Relaxed crystal structures

Nb2SeSI2 (Imm2), relaxed in r2SCAN+rVV10:
{"group": "Imm2", "cell": {"a": 7.484, "b": 7.834, "c": 10.611}, "sites": [["Nb", "4c", 0.183, 0, 0], ["Nb", "4d", 0, 0.2104, 0.1868], ["Se", "4c", 0.2475, 0, 0.2369], ["S", "4d", 0, 0.2543, 0.965], ["I", "4c", 0.2473, 0, 0.7168], ["I", "4d", 0, 0.2622, 0.4703]]}

NbSe2I2 (C2/m), relaxed in r2SCAN+rVV10:
{"group": "C2/m", "cell": {"a": 8.705, "b": 12.546, "c": 7.243, "beta": 93.04}, "sites": [["Nb", "4g", 0, 0.1138, 0], ["Se", "4i", 0.2516, 0, 0.0285], ["Se", "4i", 0.1188, 0, 0.7417], ["I", "8j", 0.1173, 0.2489, 0.261]]}

BaNb2WSe6 (P-62m), relaxed in r2SCAN+rVV10:
{"group": "P-62m", "cell": {"a": 5.961, "c": 8.299}, "sites": [["W", "1a", 0, 0, 0], ["Ba", "1b", 0, 0, 0.5], ["Nb", "2c", "1/3", "2/3", 0], ["Se", "6i", 0.3324, 0, 0.1986]]}

BaNb2WSe6 (P-6), relaxed in r2SCAN+rVV10:
{"group": "P-6", "cell": {"a": 5.954, "c": 8.236}, "sites": [["W", "1a", 0, 0, 0], ["Ba", "1d", "1/3", "2/3", 0.5], ["Nb", "1c", "1/3", "2/3", 0], ["Nb", "1e", "2/3", "1/3", 0], ["Se", "6l", 0.3276, 0.0056, 0.2005]]}

BaNb2WSe6 (R32), relaxed in r2SCAN+rVV10:
{"group": "R32", "cell": {"a": 5.952, "c": 24.669}, "sites": [["W", "3a", 0, 0, 0], ["Ba", "3b", 0, 0, 0.5], ["Nb", "6c", 0, 0, 0.3346], ["Se", "18f", 0.3293, 0.0088, 0.0669]]}

SrNb2WSe6 (P-6), relaxed in r2SCAN+rVV10:
{"group": "P-6", "cell": {"a": 5.946, "c": 7.849}, "sites": [["W", "1a", 0, 0, 0], ["Sr", "1d", "1/3", "2/3", 0.5], ["Nb", "1c", "1/3", "2/3", 0], ["Nb", "1e", "2/3", "1/3", 0], ["Se", "6l", 0.3277, 0.0053, 0.2107]]}

NbSeCl (R3m), relaxed in r2SCAN:
{"group": "R3m", "cell": {"a": 3.353, "c": 20.313}, "sites": [["Nb", "3a", 0, 0, 0], ["Se", "3a", 0, 0, 0.4167], ["Cl", "3a", 0, 0, 0.2523]]}

CsNb2ReSe6 (P-6), relaxed in r2SCAN+rVV10:
{"group": "P-6", "cell": {"a": 5.88, "c": 9.214}, "sites": [["Re", "1a", 0, 0, 0], ["Cs", "1d", "1/3", "2/3", 0.5], ["Nb", "1c", "1/3", "2/3", 0], ["Nb", "1e", "2/3", "1/3", 0], ["Se", "6l", 0.3249, 0.0023, 0.1793]]}

KNb2ReSe6 (P-6), relaxed in r2SCAN+rVV10:
{"group": "P-6", "cell": {"a": 5.876, "c": 8.477}, "sites": [["Re", "1a", 0, 0, 0], ["K", "1d", "1/3", "2/3", 0.5], ["Nb", "1c", "1/3", "2/3", 0], ["Nb", "1e", "2/3", "1/3", 0], ["Se", "6l", 0.3251, 0.0025, 0.195]]}

BaNb2WSe6 (P-6), relaxed in r2SCAN:
{"group": "P-6", "cell": {"a": 5.985, "c": 8.282}, "sites": [["W", "1a", 0, 0, 0], ["Ba", "1d", "1/3", "2/3", 0.5], ["Nb", "1c", "1/3", "2/3", 0], ["Nb", "1e", "2/3", "1/3", 0], ["Se", "6l", 0.3275, 0.0049, 0.199]]}

SrNb2WSe6 (P-62m), relaxed in r2SCAN+rVV10:
{"group": "P-62m", "cell": {"a": 5.953, "c": 7.913}, "sites": [["W", "1a", 0, 0, 0], ["Sr", "1b", 0, 0, 0.5], ["Nb", "2c", "1/3", "2/3", 0], ["Se", "6i", 0.332, 0, 0.2086]]}

CaNb2WSe6 (P-62m), relaxed in r2SCAN:
{"group": "P-62m", "cell": {"a": 5.971, "c": 7.58}, "sites": [["W", "1a", 0, 0, 0], ["Ca", "1b", 0, 0, 0.5], ["Nb", "2c", "1/3", "2/3", 0], ["Se", "6i", 0.3306, 0, 0.2178]]}

Nb2WSe4Br2 (Cm), relaxed in r2SCAN+rVV10:
{"group": "Cm", "cell": {"a": 17.577, "b": 3.381, "c": 6.922, "beta": 106.91}, "sites": [["W", "2a", 0, 0, 0], ["Nb", "2a", 0.3387, 0, 0], ["Nb", "2a", 0.6648, 0, -0.0002], ["Se", "2a", 0.1378, 0, 0.2535], ["Se", "2a", 0.0798, 0, 0.7464], ["Se", "2a", 0.4768, 0, 0.2524], ["Se", "2a", 0.4191, 0, 0.7479], ["Br", "2a", 0.8092, 0, 0.2632], ["Br", "2a", 0.7488, 0, 0.7367]]}

BaNb2WSe6 (P-62m), relaxed in HSE06:
{"group": "P-62m", "cell": {"a": 5.943, "c": 8.339}, "sites": [["W", "1a", 0, 0, 0], ["Ba", "1b", 0, 0, 0.5], ["Nb", "2c", "1/3", "2/3", 0], ["Se", "6i", 0.3317, 0, 0.1967]]}
